Relaxed point defects in CaAs2O6 (P-31m)

Each is one defect in a periodic cell, named by the atoms that it adds and removes. Nearby atoms may have rearranged, and its site needn't be the most stable one. Unless it was free, the lattice is the bulk crystal's, which may come from another functional.

One interstitial H atom (As16Ca8HO48, charge -1), loosely relaxed in r2SCAN+rVV10:
73
Lattice="-4.8324 -8.3699 0 -9.6648 0 0 0 0 -10.1194" pbc="T T T"
Ca -7.235 -4.256 -10.088
Ca -12.051 -4.161 -10.097
Ca -4.68 -0.009 -10.084
Ca -0.235 -0.036 -10.107
H -12.208 -7.722 -9.809
O -12.777 -7.916 -9.032
O -5.535 -1.617 -8.731
O -10.581 -6.822 -8.62
O -5.739 -6.734 -8.633
O -8.177 -5.844 -8.631
O -5.413 -4.157 -8.617
O -8.224 -2.963 -8.571
O -3.201 -2.641 -8.583
O -2.866 -0.042 -8.642
O -3.284 -5.553 -8.515
O -10.331 -4.269 -8.542
O -10.471 -1.62 -8.524
As -7.219 -6.994 -7.575
As -12.102 -6.904 -7.579
As -9.667 -5.651 -7.57
As -4.839 -5.519 -7.583
As -4.766 -2.748 -7.619
As -7.275 -1.477 -7.649
As -9.636 -2.916 -7.497
As -2.329 -1.429 -7.54
O -8.751 -6.907 -6.584
O -3.988 -6.806 -6.618
O -6.368 -5.732 -6.564
O -6.228 -2.557 -6.556
O -3.857 -1.544 -6.562
O -11.564 -8.193 -6.508
O -11.168 -5.744 -6.536
O -9.081 -4.345 -6.484
O -4.256 -4.157 -6.517
O -11.19 -2.677 -6.507
O -1.741 0 -6.543
O -8.803 -1.853 -6.34
Ca -12.095 -4.215 -5.068
Ca -7.249 -4.073 -5.11
Ca -9.556 -0.072 -5.104
Ca -4.94 -0.041 -5.119
O -10.589 -6.792 -3.55
O -5.749 -6.82 -3.594
O -13.005 -5.788 -3.562
O -8.177 -5.731 -3.595
O -5.448 -4.199 -3.556
O -3.343 -2.632 -3.566
O -0.912 -1.563 -3.551
O -3.058 -0.009 -3.611
O -10.286 -4.163 -3.54
O -8.159 -2.607 -3.497
O -5.758 -1.585 -3.516
O -7.826 -0.021 -3.505
As -7.28 -6.972 -2.605
As -2.445 -1.395 -2.572
As -12.085 -6.975 -2.511
As -9.679 -5.564 -2.539
As -4.85 -5.608 -2.542
As -9.674 -2.776 -2.502
As -4.847 -2.817 -2.515
As -7.248 -1.405 -2.457
O -6.725 -8.362 -1.546
O -8.766 -6.785 -1.54
O -3.948 -6.822 -1.501
O -6.359 -5.791 -1.536
O -11.19 -5.749 -1.497
O -9.091 -4.185 -1.482
O -4.242 -4.214 -1.503
O -6.344 -2.633 -1.461
O -1.52 -2.572 -1.491
O -3.928 -1.597 -1.513
O -11.471 -8.353 -1.434
O -8.769 -1.561 -1.449

One interstitial H atom (As16Ca8HO48, atomic moments summing to 0.9 μB), loosely relaxed in r2SCAN+rVV10:
73
Lattice="-4.8324 -8.3699 0 -9.6648 0 0 0 0 -10.1194" pbc="T T T"
Ca -4.904 -0.068 -10.116
O -12.652 -8.304 -8.678
O -3.338 -5.758 -8.658
O -8.15 -5.717 -8.659
O -10.319 -4.172 -8.675
O -8.305 -2.575 -8.735
O -0.996 -1.541 -8.676
O -7.91 -8.338 -8.632
O -10.559 -6.772 -8.65
O -5.75 -6.805 -8.644
O -5.486 -4.196 -8.567
O -3.345 -2.6 -8.65
O -5.715 -1.677 -8.606
As -9.67 -5.529 -7.654
As -9.741 -2.754 -7.652
As -12.06 -6.937 -7.601
As -7.262 -6.949 -7.631
As -4.822 -5.6 -7.604
As -4.797 -2.827 -7.582
As -2.461 -1.37 -7.62
As -7.35 -1.336 -7.628
O -6.712 -8.351 -6.583
O -13.584 -6.801 -6.587
O -8.744 -6.704 -6.579
O -6.32 -5.784 -6.569
O -11.161 -5.701 -6.605
O -4.126 -4.226 -6.618
O -9.093 -4.133 -6.63
O -1.584 -2.615 -6.618
O -3.953 -1.567 -6.566
O -8.945 -1.525 -6.597
O -11.471 -8.266 -6.54
O -6.163 -2.796 -6.252
H -5.846 -2.341 -5.424
Ca -4.895 -8.348 -5.092
Ca -9.622 -8.235 -5.097
Ca -7.403 -4.38 -5.065
Ca -12.06 -4.198 -5.082
O -5.762 -1.602 -3.683
O -10.62 -6.797 -3.571
O -5.8 -6.811 -3.562
O -3.373 -5.773 -3.586
O -10.264 -4.221 -3.577
O -5.482 -4.211 -3.601
O -8.181 -2.643 -3.619
O -3.344 -2.644 -3.597
O -0.937 -1.605 -3.592
O -7.888 -0.01 -3.613
O -3.031 -0.027 -3.56
O -8.219 -5.84 -3.544
As -12.13 -6.988 -2.564
As -4.882 -5.596 -2.554
As -9.68 -2.815 -2.565
As -4.858 -2.813 -2.595
As -7.282 -1.408 -2.614
As -2.436 -1.428 -2.554
As -7.286 -7.014 -2.498
As -9.706 -5.612 -2.506
O -6.359 -2.598 -1.582
O -8.772 -1.594 -1.557
O -3.959 -1.601 -1.552
O -6.679 -0.026 -1.568
O -8.803 -6.837 -1.479
O -3.964 -6.814 -1.53
O -11.222 -5.781 -1.509
O -6.381 -5.776 -1.501
O -9.087 -4.207 -1.516
O -4.287 -4.198 -1.534
O -1.526 -2.641 -1.534
O -1.844 -0.04 -1.498
Ca -2.461 -4.183 -0.028
Ca -7.256 -4.123 -0.014
Ca -9.662 -0.024 -0.021

One interstitial H atom (As32Ca16HO96, charge +1), relaxed in r2SCAN+rVV10:
145
Lattice="9.6648 8.3699 0 -9.6648 8.3699 0 0 8.3699 10.1194" pbc="T T T"
Ca -4.675 8.369 0
Ca 0.013 8.37 -0.001
H -7.345 8.37 0.452
O -7.85 8.37 1.31
O 1.527 2.636 1.489
O -0.59 4.194 1.499
O -3.304 5.774 1.5
O 1.516 5.765 1.515
O -5.736 6.794 1.491
O -0.888 6.798 1.522
O 3.927 6.791 1.502
O -2.972 8.369 1.526
O 1.826 8.369 1.518
O 6.676 8.369 1.475
O -5.735 9.944 1.49
O -0.887 9.941 1.522
O 3.927 9.947 1.502
O 8.756 9.963 1.482
O -3.304 10.964 1.498
O 1.516 10.974 1.514
O 6.344 10.977 1.497
O -5.415 12.55 1.503
O -0.589 12.546 1.499
O 4.249 12.559 1.504
O -3.321 14.131 1.497
O 1.528 14.103 1.49
O -0.908 15.146 1.483
As -0.006 2.798 2.512
As 0.015 5.579 2.543
As 2.427 6.976 2.543
As -7.22 9.844 2.529
As 2.427 9.763 2.543
As 7.25 9.764 2.523
As -4.792 11.171 2.527
As 0.015 11.16 2.543
As 4.841 11.155 2.531
As -0.006 13.941 2.513
As 4.872 13.937 2.528
As -4.824 13.954 2.532
As -2.415 15.346 2.523
As 2.445 15.265 2.531
As -2.387 6.976 2.555
As -2.386 9.762 2.554
O 0.918 15.205 3.495
O -1.809 16.74 3.541
O 2.976 16.74 3.451
O 0.917 18.274 3.493
O 0.607 4.165 3.559
O -1.493 5.75 3.574
O -3.913 6.794 3.56
O 0.928 6.777 3.585
O -1.797 8.37 3.589
O 3.016 8.369 3.577
O -3.913 9.946 3.559
O 5.752 9.937 3.556
O 0.928 9.962 3.585
O -6.313 10.985 3.572
O -1.493 10.989 3.573
O 3.344 10.976 3.569
O 8.174 10.965 3.556
O 5.451 12.549 3.558
O -4.213 12.559 3.557
O 0.607 12.574 3.56
O -6.321 14.132 3.569
O -1.491 14.144 3.557
O 3.352 14.124 3.574
O -3.914 15.172 3.556
Ca 4.806 16.74 5.044
Ca 0.042 8.37 5.087
Ca 2.407 12.516 5.082
Ca 7.261 12.531 5.067
Ca -7.258 12.592 5.081
Ca -2.403 12.578 5.067
Ca -4.836 16.74 5.082
Ca -0.014 16.74 5.06
O -3.027 8.37 6.51
O -3.338 10.992 6.531
O 1.498 14.127 6.546
O 6.327 14.118 6.531
O 3.911 15.151 6.53
O 1.821 16.74 6.53
O 3.911 18.329 6.53
O 1.498 19.353 6.545
O -0.909 6.796 6.558
O -0.909 9.943 6.559
O 3.915 9.916 6.627
O 1.508 10.961 6.606
O 6.326 10.969 6.562
O -0.592 12.545 6.565
O 4.223 12.536 6.562
O -5.441 12.574 6.561
O -8.156 14.149 6.604
O -3.338 14.141 6.562
O -5.75 15.194 6.626
O -0.913 15.157 6.554
O -3.01 16.74 6.565
O -0.914 18.323 6.553
O -0.592 20.935 6.564
O 1.83 8.37 6.657
As -2.441 9.769 7.546
As 7.224 15.34 7.546
As -4.843 11.166 7.57
As -0.011 11.155 7.61
As 4.831 11.159 7.608
As 0 13.944 7.589
As 4.821 13.944 7.57
As -4.833 13.951 7.607
As -2.412 15.343 7.589
As 2.411 15.346 7.568
As -2.413 18.137 7.588
As 2.411 18.135 7.568
As 0 19.536 7.588
As -0.011 22.325 7.608
As 2.411 9.771 7.669
As -7.254 15.338 7.667
O -1.529 10.963 8.614
O -4.238 12.547 8.615
O 0.585 12.554 8.633
O 5.426 12.564 8.616
O -1.503 14.132 8.618
O 3.322 14.138 8.601
O -3.908 15.149 8.636
O 0.912 15.164 8.608
O 5.724 15.168 8.582
O -1.825 16.74 8.627
O 3.009 16.74 8.593
O 7.784 16.74 8.576
O -3.908 18.331 8.636
O 0.911 18.316 8.607
O 5.724 18.313 8.583
O -1.504 19.348 8.617
O 3.322 19.343 8.601
O 0.585 20.925 8.632
O -1.529 22.517 8.613
O 0.89 9.947 8.673
O 3.329 10.991 8.665
O -6.335 14.12 8.664
O -8.775 15.162 8.672
O -6.681 16.74 8.767
Ca -2.413 12.554 10.109
Ca 2.423 12.605 10.113
Ca 4.826 16.739 10.1
Ca 9.45 16.739 10.069
Ca -2.413 20.925 10.109
Ca 2.423 20.876 10.112
